Relaxed structures from a DFT study of SiMe3(OEt) adsorbed on bare Cu2O(111)

They can include metastable forms and reference structures, such as a clean host or a free molecule. Learned potentials proposed many of the starting structures, and made any amorphous part.

A slab (C5Cu64H14O33Si), relaxed in r2SCAN+rVV10 with the first 48 atoms held:
117
Lattice="11.9648 0 0 -5.9824 10.3618 0 0 0 33" pbc="T T F"
O 3.5 1.739 5
O 9.482 1.739 5
O 0.509 6.92 5
O 6.491 6.92 5
Cu -1.04 2.603 5.627
Cu 4.942 2.603 5.627
Cu -4.031 7.784 5.627
Cu 1.951 7.784 5.627
Cu 3.378 0.077 5.687
Cu 9.361 0.077 5.687
Cu 2.124 2.662 5.716
Cu 8.107 2.662 5.716
Cu 0.387 5.258 5.687
Cu 6.369 5.258 5.687
Cu -0.867 7.843 5.716
Cu 5.116 7.843 5.716
O 0.505 3.472 6.111
O 6.487 3.472 6.111
O -2.486 8.653 6.111
O 3.496 8.653 6.111
Cu -2.011 4.684 6.224
Cu 3.971 4.684 6.224
Cu -5.002 9.865 6.224
Cu 0.98 9.865 6.224
O -0.15 0.395 7.472
O 5.833 0.395 7.472
O -3.141 5.576 7.472
O 2.841 5.576 7.472
Cu 0.05 3.676 7.914
Cu 6.032 3.676 7.914
Cu -2.941 8.857 7.914
Cu 3.041 8.857 7.914
Cu 1.334 1.229 8.211
Cu 4.325 1.218 8.158
Cu 7.316 1.229 8.211
Cu 10.307 1.218 8.158
Cu -1.658 6.41 8.211
Cu 1.334 6.399 8.158
Cu 4.325 6.41 8.211
Cu 7.316 6.399 8.158
Cu 2.772 3.872 8.253
Cu 8.754 3.872 8.253
Cu -0.219 9.053 8.253
Cu 5.763 9.053 8.253
O 2.842 2.11 8.836
O 8.824 2.11 8.836
O -0.149 7.291 8.836
O 5.833 7.291 8.836
O -0.23 3.92 9.736
O -3.312 8.808 9.735
O 2.767 9.089 9.743
O 5.816 3.76 9.759
Cu 4.32 4.734 10.272
Cu -4.721 9.877 10.297
Cu 1.178 9.864 10.313
Cu 5.713 2.014 10.382
Cu -0.19 2.2 10.43
Cu 1.283 4.802 10.355
Cu 2.819 7.37 10.431
Cu -1.83 9.678 10.425
Cu 4.276 9.968 10.366
Cu -1.723 4.692 10.529
Cu -3.256 7.117 10.519
Cu 7.301 4.556 10.559
Cu 2.749 1.823 10.655
Cu 8.922 2.107 10.67
Cu 5.762 7.02 10.66
Cu -0.108 7.317 10.659
O 5.603 0.278 11.027
O -0.191 0.454 11.018
O 2.826 5.619 10.989
O 8.744 5.441 11.34
Cu 3.053 4.354 12.376
Cu 5.984 9.595 12.449
O 2.653 1.451 12.477
O 9.025 2.069 12.517
O 5.619 6.635 12.477
O -0.031 7.373 12.489
Cu 6.619 0.234 12.626
Cu 0.004 5.532 12.742
Cu 7.282 2.601 12.817
Cu 1.356 2.705 12.843
Cu -1.408 3.058 12.802
Cu 5.538 4.809 12.794
Cu -1.773 7.918 12.8
Cu 9.023 0.274 12.948
Cu 4.21 2.327 12.931
Cu 4.313 7.874 12.877
Cu 1.526 8.285 12.876
Cu -3.476 10.027 12.902
Cu 7.144 7.559 12.967
Cu -2.771 5.429 13.162
O 0.101 3.853 13.413
O 5.701 3.145 13.506
O -3.345 8.368 13.597
O 3.053 8.95 13.581
H 7.878 3.691 14.807
H 6.56 5.841 14.927
H 0.139 6.779 14.964
O -2.799 5.277 15.112
H -1.191 7.888 15.351
C 8.056 4.446 15.578
H -0.142 3.808 15.707
C -0.583 7.062 15.732
C 6.82 5.271 15.824
H 5.982 4.61 16.051
Si -1.633 5.652 16.31
H 8.373 3.916 16.481
C -0.641 4.118 16.629
H 6.959 5.974 16.644
H -0.017 7.435 16.592
H -1.255 3.287 16.985
H 0.122 4.312 17.388
H -3.109 7.12 17.662
C -2.542 6.205 17.844
H 8.747 5.456 18.259
H -1.798 6.429 18.614

A slab (C5Cu64H14O33Si), relaxed in r2SCAN+rVV10 with the first 48 atoms held:
117
Lattice="11.9648 0 0 -5.9824 10.3618 0 0 0 33" pbc="T T F"
O 3.5 1.739 5
O 9.482 1.739 5
O 0.509 6.92 5
O 6.491 6.92 5
Cu -1.04 2.603 5.627
Cu 4.942 2.603 5.627
Cu -4.031 7.784 5.627
Cu 1.951 7.784 5.627
Cu 3.378 0.077 5.687
Cu 9.361 0.077 5.687
Cu 2.124 2.662 5.716
Cu 8.107 2.662 5.716
Cu 0.387 5.258 5.687
Cu 6.369 5.258 5.687
Cu -0.867 7.843 5.716
Cu 5.116 7.843 5.716
O 0.505 3.472 6.111
O 6.487 3.472 6.111
O -2.486 8.653 6.111
O 3.496 8.653 6.111
Cu -2.011 4.684 6.224
Cu 3.971 4.684 6.224
Cu -5.002 9.865 6.224
Cu 0.98 9.865 6.224
O -0.15 0.395 7.472
O 5.833 0.395 7.472
O -3.141 5.576 7.472
O 2.841 5.576 7.472
Cu 0.05 3.676 7.914
Cu 6.032 3.676 7.914
Cu -2.941 8.857 7.914
Cu 3.041 8.857 7.914
Cu 1.334 1.229 8.211
Cu 4.325 1.218 8.158
Cu 7.316 1.229 8.211
Cu 10.307 1.218 8.158
Cu -1.658 6.41 8.211
Cu 1.334 6.399 8.158
Cu 4.325 6.41 8.211
Cu 7.316 6.399 8.158
Cu 2.772 3.872 8.253
Cu 8.754 3.872 8.253
Cu -0.219 9.053 8.253
Cu 5.763 9.053 8.253
O 2.842 2.11 8.836
O 8.824 2.11 8.836
O -0.149 7.291 8.836
O 5.833 7.291 8.836
O 5.727 3.917 9.738
O -3.307 8.951 9.74
O 2.732 9.111 9.731
O -0.17 3.627 9.757
Cu 1.262 4.686 10.295
Cu 7.328 4.688 10.293
Cu -1.794 9.903 10.265
Cu 5.702 2.201 10.428
Cu -1.633 4.518 10.447
Cu 4.231 4.803 10.373
Cu -3.18 7.212 10.377
Cu 2.726 7.395 10.431
Cu 1.235 9.998 10.373
Cu -0.194 1.925 10.518
Cu 4.237 9.864 10.524
Cu -4.777 9.755 10.552
Cu 2.813 1.853 10.663
Cu 8.664 2.13 10.653
Cu -0.162 7.033 10.661
Cu 5.625 7.285 10.659
O 5.667 0.451 10.986
O -3.09 5.477 11.025
O 2.709 5.647 11.009
O 11.718 0.249 11.339
Cu -0.52 9.592 12.41
O 2.906 1.48 12.488
O 8.516 2.2 12.48
Cu 2.545 4.446 12.458
O -0.129 6.692 12.489
O 5.437 7.27 12.498
Cu 7.831 5.443 12.604
Cu 10.269 2.753 12.741
Cu 8.482 0.369 12.788
Cu 7.181 7.812 12.807
Cu 3.909 8.269 12.8
Cu -3.021 10.025 12.819
Cu 1.374 2.397 12.943
Cu 4.203 2.723 12.904
Cu 6.972 3.122 12.884
Cu 0.019 4.894 12.86
Cu 5.441 5.479 12.947
Cu -1.696 7.559 12.927
Cu 1.167 7.938 12.892
Cu 11.287 0.279 13.167
O -0.116 3.22 13.518
O -3.204 8.354 13.501
O 2.431 9.064 13.484
O 5.459 3.803 13.605
H -4.718 9.734 14.832
H 9.275 2.787 14.982
H 5.494 7.911 14.95
O 11.363 0.22 15.122
H 8.467 1.234 15.262
C -5.499 9.716 15.594
C 9.123 1.986 15.709
H 0.227 3.135 15.835
C 5.978 8.312 15.844
H 6.83 7.672 16.081
Si 10.707 1.25 16.323
H -5.077 10.159 16.502
H 8.596 2.417 16.567
C 0.005 2.549 16.729
H 5.264 8.271 16.665
H 0.938 2.13 17.112
H -0.388 3.224 17.495
H 3.59 9.806 17.592
C 10.319 0.207 17.82
H 5.207 10.079 18.259
H 9.896 0.861 18.588

A slab (C5Cu64H14O33Si), relaxed in r2SCAN+rVV10 with the first 48 atoms held:
117
Lattice="11.9648 0 0 -5.9824 10.3618 0 0 0 33" pbc="T T F"
O 3.5 1.739 5
O 9.482 1.739 5
O 0.509 6.92 5
O 6.491 6.92 5
Cu -1.04 2.603 5.627
Cu 4.942 2.603 5.627
Cu -4.031 7.784 5.627
Cu 1.951 7.784 5.627
Cu 3.378 0.077 5.687
Cu 9.361 0.077 5.687
Cu 2.124 2.662 5.716
Cu 8.107 2.662 5.716
Cu 0.387 5.258 5.687
Cu 6.369 5.258 5.687
Cu -0.867 7.843 5.716
Cu 5.116 7.843 5.716
O 0.505 3.472 6.111
O 6.487 3.472 6.111
O -2.486 8.653 6.111
O 3.496 8.653 6.111
Cu -2.011 4.684 6.224
Cu 3.971 4.684 6.224
Cu -5.002 9.865 6.224
Cu 0.98 9.865 6.224
O -0.15 0.395 7.472
O 5.833 0.395 7.472
O -3.141 5.576 7.472
O 2.841 5.576 7.472
Cu 0.05 3.676 7.914
Cu 6.032 3.676 7.914
Cu -2.941 8.857 7.914
Cu 3.041 8.857 7.914
Cu 1.334 1.229 8.211
Cu 4.325 1.218 8.158
Cu 7.316 1.229 8.211
Cu 10.307 1.218 8.158
Cu -1.658 6.41 8.211
Cu 1.334 6.399 8.158
Cu 4.325 6.41 8.211
Cu 7.316 6.399 8.158
Cu 2.772 3.872 8.253
Cu 8.754 3.872 8.253
Cu -0.219 9.053 8.253
Cu 5.763 9.053 8.253
O 2.842 2.11 8.836
O 8.824 2.11 8.836
O -0.149 7.291 8.836
O 5.833 7.291 8.836
O 5.725 3.904 9.739
O -3.311 8.951 9.738
O 2.734 9.097 9.732
O -0.183 3.626 9.755
Cu 1.256 4.681 10.285
Cu 7.321 4.686 10.293
Cu -1.796 9.904 10.258
Cu 5.698 2.187 10.43
Cu -1.645 4.52 10.438
Cu 4.231 4.793 10.371
Cu -3.186 7.213 10.375
Cu 2.728 7.377 10.427
Cu 1.239 9.99 10.37
Cu -0.196 1.925 10.512
Cu 4.237 9.86 10.524
Cu -4.782 9.749 10.553
Cu 2.805 1.843 10.663
Cu 8.66 2.134 10.655
Cu -0.169 7.017 10.658
Cu 5.631 7.274 10.662
O 5.67 0.437 10.991
O -3.099 5.479 11.024
O 2.706 5.629 11.008
O 11.717 0.253 11.337
Cu 2.526 4.401 12.434
Cu -0.532 9.54 12.382
O 2.886 1.442 12.484
O 8.495 2.188 12.485
O -0.134 6.646 12.48
O 5.458 7.239 12.504
Cu 7.845 5.393 12.618
Cu 8.486 0.339 12.726
Cu 10.232 2.734 12.8
Cu 7.203 7.769 12.813
Cu 3.926 8.225 12.801
Cu -3.022 9.985 12.818
Cu 1.352 2.362 12.935
Cu 4.18 2.685 12.905
Cu 6.946 3.099 12.889
Cu 0.005 4.852 12.86
Cu -1.692 7.516 12.934
Cu 1.169 7.891 12.857
Cu 5.447 5.45 12.955
Cu 11.199 0.267 13.146
O 2.43 9.027 13.426
O -0.132 3.183 13.53
O -3.189 8.319 13.515
O 5.429 3.772 13.608
H 6.534 8.947 14.657
H 8.466 1.927 14.986
O 11.192 0.088 15.102
H 1.821 0.721 15.167
H 8.142 0.225 15.375
C 6.307 9.58 15.519
H -0.626 3.091 15.718
C 8.57 1.157 15.754
C -4.437 10.358 15.939
H -3.6 9.669 16.067
Si 10.32 0.932 16.316
H 5.943 8.928 16.315
H 7.979 1.482 16.616
C -0.842 2.57 16.655
H 1.385 0.536 16.873
H 0.091 2.478 17.212
H -1.523 3.191 17.245
H 3.908 9.234 17.647
C 4.344 10.216 17.839
H 5.335 10.075 18.275
H 9.708 0.343 18.597

A slab (C5Cu64H14O33Si), relaxed in r2SCAN+rVV10 with the first 48 atoms held:
117
Lattice="11.9648 0 0 -5.9824 10.3618 0 0 0 33" pbc="T T F"
O 3.5 1.739 5
O 9.482 1.739 5
O 0.509 6.92 5
O 6.491 6.92 5
Cu -1.04 2.603 5.627
Cu 4.942 2.603 5.627
Cu -4.031 7.784 5.627
Cu 1.951 7.784 5.627
Cu 3.378 0.077 5.687
Cu 9.361 0.077 5.687
Cu 2.124 2.662 5.716
Cu 8.107 2.662 5.716
Cu 0.387 5.258 5.687
Cu 6.369 5.258 5.687
Cu -0.867 7.843 5.716
Cu 5.116 7.843 5.716
O 0.505 3.472 6.111
O 6.487 3.472 6.111
O -2.486 8.653 6.111
O 3.496 8.653 6.111
Cu -2.011 4.684 6.224
Cu 3.971 4.684 6.224
Cu -5.002 9.865 6.224
Cu 0.98 9.865 6.224
O -0.15 0.395 7.472
O 5.833 0.395 7.472
O -3.141 5.576 7.472
O 2.841 5.576 7.472
Cu 0.05 3.676 7.914
Cu 6.032 3.676 7.914
Cu -2.941 8.857 7.914
Cu 3.041 8.857 7.914
Cu 1.334 1.229 8.211
Cu 4.325 1.218 8.158
Cu 7.316 1.229 8.211
Cu 10.307 1.218 8.158
Cu -1.658 6.41 8.211
Cu 1.334 6.399 8.158
Cu 4.325 6.41 8.211
Cu 7.316 6.399 8.158
Cu 2.772 3.872 8.253
Cu 8.754 3.872 8.253
Cu -0.219 9.053 8.253
Cu 5.763 9.053 8.253
O 2.842 2.11 8.836
O 8.824 2.11 8.836
O -0.149 7.291 8.836
O 5.833 7.291 8.836
O -0.223 3.949 9.731
O -3.302 8.799 9.738
O 2.777 9.099 9.744
O 5.791 3.74 9.755
Cu 4.314 4.733 10.276
Cu -4.704 9.875 10.299
Cu 1.185 9.855 10.325
Cu 5.699 1.997 10.386
Cu -0.175 2.22 10.405
Cu 1.296 4.823 10.352
Cu 2.83 7.382 10.436
Cu -1.82 9.665 10.438
Cu 4.29 9.976 10.365
Cu 7.275 4.561 10.511
Cu -1.723 4.696 10.546
Cu -3.257 7.11 10.529
Cu 2.803 1.813 10.654
Cu 8.942 2.119 10.67
Cu 5.738 7.043 10.651
Cu -0.124 7.327 10.67
O 5.613 0.267 11.041
O -0.172 0.473 10.994
O 2.839 5.633 11.001
O 8.709 5.419 11.324
Cu 3.116 4.413 12.422
O 2.753 1.465 12.482
O 9.084 2.121 12.518
O 5.583 6.699 12.463
O -0.026 7.404 12.512
Cu 5.992 9.662 12.466
Cu 6.664 0.354 12.612
Cu -1.309 3.064 12.724
Cu 0.143 5.573 12.714
Cu 1.453 2.719 12.826
Cu 5.624 4.877 12.819
Cu -1.767 7.932 12.825
Cu 4.296 2.373 12.934
Cu 7.372 2.7 12.898
Cu 7.128 7.595 12.946
Cu 4.294 7.95 12.877
Cu 1.513 8.35 12.888
Cu -3.447 10.042 12.898
Cu 9.053 0.334 12.966
Cu 8.46 5.264 13.163
O 0.188 3.878 13.341
O 5.765 3.215 13.546
O -3.351 8.376 13.588
O 3.038 9.017 13.601
H -1.376 5.322 14.609
H 5.398 5.963 15.012
O 8.594 5.229 15.098
H 9.994 2.963 15.299
C -1.966 5.102 15.5
H 6.391 7.363 15.46
H 6.322 3.146 15.741
C 6.023 6.391 15.8
C -1.646 3.722 16.015
H -0.564 3.629 16.126
H -1.759 5.879 16.238
Si 7.401 5.269 16.329
C 6.777 3.552 16.648
H 5.374 6.566 16.665
H 7.561 2.87 16.981
H 9.847 3.521 16.978
H 6.008 3.583 17.425
H -3.377 7.008 17.649
C 8.2 6.006 17.845
H -2.961 5.401 18.266
H 7.43 6.102 18.616

A slab (C5Cu64H14O33Si), relaxed in r2SCAN+rVV10 with the first 48 atoms held:
117
Lattice="11.9648 0 0 -5.9824 10.3618 0 0 0 33" pbc="T T F"
O 3.5 1.739 5
O 9.482 1.739 5
O 0.509 6.92 5
O 6.491 6.92 5
Cu -1.04 2.603 5.627
Cu 4.942 2.603 5.627
Cu -4.031 7.784 5.627
Cu 1.951 7.784 5.627
Cu 3.378 0.077 5.687
Cu 9.361 0.077 5.687
Cu 2.124 2.662 5.716
Cu 8.107 2.662 5.716
Cu 0.387 5.258 5.687
Cu 6.369 5.258 5.687
Cu -0.867 7.843 5.716
Cu 5.116 7.843 5.716
O 0.505 3.472 6.111
O 6.487 3.472 6.111
O -2.486 8.653 6.111
O 3.496 8.653 6.111
Cu -2.011 4.684 6.224
Cu 3.971 4.684 6.224
Cu -5.002 9.865 6.224
Cu 0.98 9.865 6.224
O -0.15 0.395 7.472
O 5.833 0.395 7.472
O -3.141 5.576 7.472
O 2.841 5.576 7.472
Cu 0.05 3.676 7.914
Cu 6.032 3.676 7.914
Cu -2.941 8.857 7.914
Cu 3.041 8.857 7.914
Cu 1.334 1.229 8.211
Cu 4.325 1.218 8.158
Cu 7.316 1.229 8.211
Cu 10.307 1.218 8.158
Cu -1.658 6.41 8.211
Cu 1.334 6.399 8.158
Cu 4.325 6.41 8.211
Cu 7.316 6.399 8.158
Cu 2.772 3.872 8.253
Cu 8.754 3.872 8.253
Cu -0.219 9.053 8.253
Cu 5.763 9.053 8.253
O 2.842 2.11 8.836
O 8.824 2.11 8.836
O -0.149 7.291 8.836
O 5.833 7.291 8.836
O 5.718 3.903 9.737
O -3.249 8.915 9.745
O 2.699 9.09 9.729
O -0.195 3.682 9.752
Cu 1.258 4.704 10.296
Cu 7.305 4.672 10.331
Cu -1.765 9.906 10.276
Cu 5.701 2.193 10.441
Cu 4.225 4.793 10.377
Cu -3.168 7.182 10.404
Cu 2.698 7.375 10.429
Cu 4.236 9.857 10.438
Cu 1.218 9.99 10.38
Cu -0.19 1.965 10.45
Cu -1.669 4.538 10.451
Cu -4.733 9.741 10.485
Cu 2.807 1.845 10.661
Cu 8.661 2.116 10.663
Cu -0.198 7.013 10.664
Cu 5.624 7.267 10.653
O 5.679 0.455 11.037
O 2.709 5.635 11.029
O -3.127 5.456 11.079
O 11.745 0.261 11.174
Cu -0.554 9.56 12.425
O 2.869 1.472 12.485
O 8.499 2.146 12.502
Cu 2.499 4.426 12.465
O -0.18 6.635 12.493
O 5.409 7.255 12.48
Cu 7.819 5.432 12.675
Cu 8.475 0.325 12.835
Cu 3.865 8.208 12.799
Cu -3.046 10.02 12.836
Cu 10.233 2.65 12.872
Cu 4.172 2.708 12.905
Cu 6.955 3.085 12.884
Cu -0.034 4.837 12.894
Cu 5.398 5.462 12.916
Cu -1.732 7.537 12.934
Cu 7.135 7.811 12.867
Cu 1.122 7.882 12.887
Cu 11.084 0.153 12.954
Cu 1.337 2.382 12.952
O -3.226 8.356 13.521
O 2.391 9.005 13.489
O -0.151 3.166 13.583
O 5.441 3.788 13.589
H -5.506 10.199 14.315
H 8.111 5.709 14.679
H 4.677 9.896 14.77
C 5.686 10.206 15.116
H -0.348 0.849 15.537
O 6.227 7.496 15.499
H 5.836 5.496 15.641
C 7.959 5.801 15.773
H -3.292 9.282 16.039
C 6.536 6.221 16.068
H -3.278 6.534 16.124
H 8.173 4.827 16.214
Si 6.268 8.911 16.35
C -3.968 9.325 16.897
H 6.369 6.239 17.153
H -3.917 10.328 17.33
H 4.074 8.608 17.449
H -3.605 8.623 17.652
C 5.085 8.845 17.787
H 5.052 9.808 18.302
H 5.379 8.094 18.524

A slab (C5Cu64H14O33Si), relaxed in r2SCAN+rVV10 with the first 48 atoms held:
117
Lattice="11.9648 0 0 -5.9824 10.3618 0 0 0 33" pbc="T T F"
O 3.5 1.739 5
O 9.482 1.739 5
O 0.509 6.92 5
O 6.491 6.92 5
Cu -1.04 2.603 5.627
Cu 4.942 2.603 5.627
Cu -4.031 7.784 5.627
Cu 1.951 7.784 5.627
Cu 3.378 0.077 5.687
Cu 9.361 0.077 5.687
Cu 2.124 2.662 5.716
Cu 8.107 2.662 5.716
Cu 0.387 5.258 5.687
Cu 6.369 5.258 5.687
Cu -0.867 7.843 5.716
Cu 5.116 7.843 5.716
O 0.505 3.472 6.111
O 6.487 3.472 6.111
O -2.486 8.653 6.111
O 3.496 8.653 6.111
Cu -2.011 4.684 6.224
Cu 3.971 4.684 6.224
Cu -5.002 9.865 6.224
Cu 0.98 9.865 6.224
O -0.15 0.395 7.472
O 5.833 0.395 7.472
O -3.141 5.576 7.472
O 2.841 5.576 7.472
Cu 0.05 3.676 7.914
Cu 6.032 3.676 7.914
Cu -2.941 8.857 7.914
Cu 3.041 8.857 7.914
Cu 1.334 1.229 8.211
Cu 4.325 1.218 8.158
Cu 7.316 1.229 8.211
Cu 10.307 1.218 8.158
Cu -1.658 6.41 8.211
Cu 1.334 6.399 8.158
Cu 4.325 6.41 8.211
Cu 7.316 6.399 8.158
Cu 2.772 3.872 8.253
Cu 8.754 3.872 8.253
Cu -0.219 9.053 8.253
Cu 5.763 9.053 8.253
O 2.842 2.11 8.836
O 8.824 2.11 8.836
O -0.149 7.291 8.836
O 5.833 7.291 8.836
O -0.23 3.92 9.735
O -3.311 8.809 9.736
O 2.767 9.089 9.743
O 5.816 3.762 9.759
Cu 4.32 4.735 10.273
Cu -4.72 9.877 10.299
Cu 1.179 9.865 10.314
Cu 5.713 2.015 10.383
Cu -0.19 2.2 10.428
Cu 1.283 4.802 10.355
Cu 2.819 7.37 10.431
Cu -1.829 9.681 10.424
Cu 4.276 9.967 10.367
Cu -1.722 4.693 10.529
Cu -3.256 7.119 10.519
Cu 7.301 4.558 10.559
Cu 2.753 1.823 10.656
Cu 8.919 2.106 10.67
Cu 5.762 7.022 10.659
Cu -0.109 7.319 10.659
O 5.604 0.28 11.027
O -0.191 0.454 11.017
O 2.826 5.619 10.991
O 8.743 5.442 11.339
Cu 3.055 4.355 12.377
O 2.66 1.452 12.478
O 9.022 2.067 12.517
O 5.621 6.642 12.476
O -0.031 7.371 12.49
Cu 5.986 9.602 12.454
Cu 6.618 0.234 12.628
Cu 0.002 5.527 12.73
Cu 7.281 2.603 12.822
Cu 1.359 2.702 12.842
Cu -1.409 3.053 12.799
Cu 5.539 4.816 12.797
Cu -1.768 7.916 12.813
Cu 4.215 2.332 12.934
Cu 4.314 7.879 12.877
Cu 1.524 8.285 12.88
Cu -3.47 10.028 12.904
Cu 9.02 0.273 12.951
Cu 7.148 7.565 12.962
Cu -2.761 5.419 13.159
O 0.101 3.849 13.408
O 5.703 3.154 13.512
O -3.341 8.37 13.601
O 3.051 8.95 13.585
H 7.794 3.756 14.812
H 6.601 5.977 14.913
H 0.259 6.557 14.971
O -2.789 5.263 15.109
H -1 7.755 15.321
C 8.016 4.504 15.577
H -0.216 3.636 15.712
C -0.454 6.897 15.724
C 6.832 5.403 15.815
H 5.958 4.794 16.055
Si -1.599 5.563 16.305
H 8.299 3.963 16.485
C -0.712 3.967 16.628
H 7.014 6.108 16.626
H 0.122 7.245 16.587
H -1.382 3.173 16.967
H 0.049 4.108 17.401
H -2.975 7.131 17.647
C -2.47 6.181 17.835
H 8.769 5.482 18.252
H -1.714 6.359 18.605

A slab (C5Cu64H14O33Si), relaxed in r2SCAN+rVV10 with the first 48 atoms held:
117
Lattice="11.9648 0 0 -5.9824 10.3618 0 0 0 33" pbc="T T F"
O 3.5 1.739 5
O 9.482 1.739 5
O 0.509 6.92 5
O 6.491 6.92 5
Cu -1.04 2.603 5.627
Cu 4.942 2.603 5.627
Cu -4.031 7.784 5.627
Cu 1.951 7.784 5.627
Cu 3.378 0.077 5.687
Cu 9.361 0.077 5.687
Cu 2.124 2.662 5.716
Cu 8.107 2.662 5.716
Cu 0.387 5.258 5.687
Cu 6.369 5.258 5.687
Cu -0.867 7.843 5.716
Cu 5.116 7.843 5.716
O 0.505 3.472 6.111
O 6.487 3.472 6.111
O -2.486 8.653 6.111
O 3.496 8.653 6.111
Cu -2.011 4.684 6.224
Cu 3.971 4.684 6.224
Cu -5.002 9.865 6.224
Cu 0.98 9.865 6.224
O -0.15 0.395 7.472
O 5.833 0.395 7.472
O -3.141 5.576 7.472
O 2.841 5.576 7.472
Cu 0.05 3.676 7.914
Cu 6.032 3.676 7.914
Cu -2.941 8.857 7.914
Cu 3.041 8.857 7.914
Cu 1.334 1.229 8.211
Cu 4.325 1.218 8.158
Cu 7.316 1.229 8.211
Cu 10.307 1.218 8.158
Cu -1.658 6.41 8.211
Cu 1.334 6.399 8.158
Cu 4.325 6.41 8.211
Cu 7.316 6.399 8.158
Cu 2.772 3.872 8.253
Cu 8.754 3.872 8.253
Cu -0.219 9.053 8.253
Cu 5.763 9.053 8.253
O 2.842 2.11 8.836
O 8.824 2.11 8.836
O -0.149 7.291 8.836
O 5.833 7.291 8.836
O 5.68 3.789 9.735
O -0.098 4.021 9.737
O -3.28 8.976 9.742
O 2.859 8.995 9.761
Cu -1.716 4.729 10.303
Cu 1.282 9.827 10.28
Cu -4.732 9.988 10.307
Cu 5.681 2.044 10.365
Cu -0.103 2.308 10.437
Cu 7.191 4.628 10.417
Cu -3.28 7.236 10.38
Cu -1.764 9.798 10.421
Cu 4.32 9.97 10.374
Cu 4.269 4.706 10.526
Cu 1.4 4.821 10.509
Cu 2.917 7.319 10.575
Cu 2.799 2 10.656
Cu 9.005 2.274 10.662
Cu 5.849 7.15 10.667
Cu 0.018 7.432 10.665
O 5.74 0.299 10.993
O -0.212 0.569 11.024
O 8.7 5.499 11.021
O 2.869 5.623 11.341
Cu 6.932 0.721 12.399
O 2.785 1.884 12.486
O 9.262 2.513 12.489
Cu -2.129 5.917 12.475
O 5.921 7.054 12.515
O 0.253 7.721 12.487
Cu -5.662 10.047 12.613
Cu 4.401 2.778 12.723
Cu 7.529 3.014 12.848
Cu 1.451 3.121 12.815
Cu 5.842 5.233 12.794
Cu 4.584 8.293 12.818
Cu 1.796 8.701 12.804
Cu 2.766 0.082 12.879
Cu 9.272 0.725 12.937
Cu -1.231 3.538 12.912
Cu -1.473 8.232 12.886
Cu 0.222 5.935 12.965
Cu -4.493 7.954 12.954
Cu 3.128 5.218 13.157
O 5.904 3.529 13.406
O 3.322 9.386 13.512
O 0.273 4.256 13.603
O -3.032 8.791 13.59
H 3.868 7.272 14.816
H 1.349 7.171 14.913
H 3.79 2.036 14.971
O 3.273 5.314 15.107
H 2.103 2.475 15.297
C 3.336 6.697 15.579
C 3.113 2.465 15.714
H 6.009 3.967 15.711
C 1.959 7.257 15.818
H 2.037 8.317 16.066
Si 3.643 4.14 16.299
H 3.944 6.727 16.488
H 3.109 1.792 16.578
C 5.467 4.222 16.626
H 1.443 6.734 16.623
H 5.793 5.21 16.959
H 5.745 3.505 17.403
H 1.583 4.489 17.636
C 2.656 4.552 17.828
H 2.873 5.535 18.25
H 2.896 3.811 18.596

A slab (C5Cu64H14O33Si), relaxed in r2SCAN+rVV10 with the first 48 atoms held:
117
Lattice="11.9648 0 0 -5.9824 10.3618 0 0 0 33" pbc="T T F"
O 3.5 1.739 5
O 9.482 1.739 5
O 0.509 6.92 5
O 6.491 6.92 5
Cu -1.04 2.603 5.627
Cu 4.942 2.603 5.627
Cu -4.031 7.784 5.627
Cu 1.951 7.784 5.627
Cu 3.378 0.077 5.687
Cu 9.361 0.077 5.687
Cu 2.124 2.662 5.716
Cu 8.107 2.662 5.716
Cu 0.387 5.258 5.687
Cu 6.369 5.258 5.687
Cu -0.867 7.843 5.716
Cu 5.116 7.843 5.716
O 0.505 3.472 6.111
O 6.487 3.472 6.111
O -2.486 8.653 6.111
O 3.496 8.653 6.111
Cu -2.011 4.684 6.224
Cu 3.971 4.684 6.224
Cu -5.002 9.865 6.224
Cu 0.98 9.865 6.224
O -0.15 0.395 7.472
O 5.833 0.395 7.472
O -3.141 5.576 7.472
O 2.841 5.576 7.472
Cu 0.05 3.676 7.914
Cu 6.032 3.676 7.914
Cu -2.941 8.857 7.914
Cu 3.041 8.857 7.914
Cu 1.334 1.229 8.211
Cu 4.325 1.218 8.158
Cu 7.316 1.229 8.211
Cu 10.307 1.218 8.158
Cu -1.658 6.41 8.211
Cu 1.334 6.399 8.158
Cu 4.325 6.41 8.211
Cu 7.316 6.399 8.158
Cu 2.772 3.872 8.253
Cu 8.754 3.872 8.253
Cu -0.219 9.053 8.253
Cu 5.763 9.053 8.253
O 2.842 2.11 8.836
O 8.824 2.11 8.836
O -0.149 7.291 8.836
O 5.833 7.291 8.836
O 5.686 3.789 9.741
O -3.292 8.959 9.735
O 2.888 9.204 9.736
O -0.132 3.819 9.761
Cu -1.711 4.646 10.282
Cu 4.24 4.808 10.308
Cu 1.27 9.91 10.304
Cu 5.687 2.051 10.381
Cu 7.202 4.611 10.421
Cu 1.329 4.793 10.376
Cu -3.295 7.214 10.365
Cu 2.89 7.494 10.443
Cu -1.785 9.8 10.42
Cu -4.702 9.883 10.513
Cu 4.391 10.001 10.501
Cu -0.075 2.14 10.568
Cu 2.85 1.96 10.667
Cu 8.987 2.251 10.667
Cu 5.793 7.169 10.657
Cu 0.031 7.451 10.662
O 5.702 0.315 11.024
O 8.725 5.471 10.993
O 2.78 5.752 11.026
O -0.118 0.44 11.323
Cu -2.061 5.898 12.408
Cu 6.836 0.732 12.479
O 2.906 1.851 12.515
O 9.21 2.546 12.492
O 5.768 7.046 12.488
O 0.283 7.685 12.489
Cu 3.29 4.842 12.606
Cu 2.83 0.027 12.794
Cu 1.572 3.094 12.816
Cu -1.217 3.523 12.811
Cu 7.38 7.927 12.759
Cu -1.45 8.183 12.847
Cu 4.431 8.298 12.78
Cu 7.481 3.046 12.89
Cu 5.739 5.243 12.875
Cu 0.287 5.896 12.934
Cu 1.753 8.717 12.898
Cu 9.187 0.766 12.974
Cu 4.456 2.752 12.953
Cu -5.848 10.342 13.131
O -3.076 8.687 13.408
O 0.318 4.195 13.512
O 5.915 3.59 13.59
O 3.258 9.44 13.578
H -0.384 2.036 14.622
H 6.002 7.179 14.99
O 0.119 0.101 15.089
H 2.082 1.904 15.216
H 4.448 7.914 15.43
C -0.011 1.497 15.496
H -3.342 8.75 15.634
C 5.466 7.715 15.776
C 1.299 2.084 15.958
H 1.185 3.164 16.073
H -0.78 1.555 16.269
Si 6.319 9.274 16.305
H 5.407 7.048 16.642
C -3.835 8.991 16.581
H 1.623 1.662 16.911
H -3.334 9.857 17.017
H -3.696 8.147 17.262
H 4.42 10.085 17.694
C 5.485 9.902 17.852
H -0.049 0.446 18.264
H 5.571 9.124 18.615
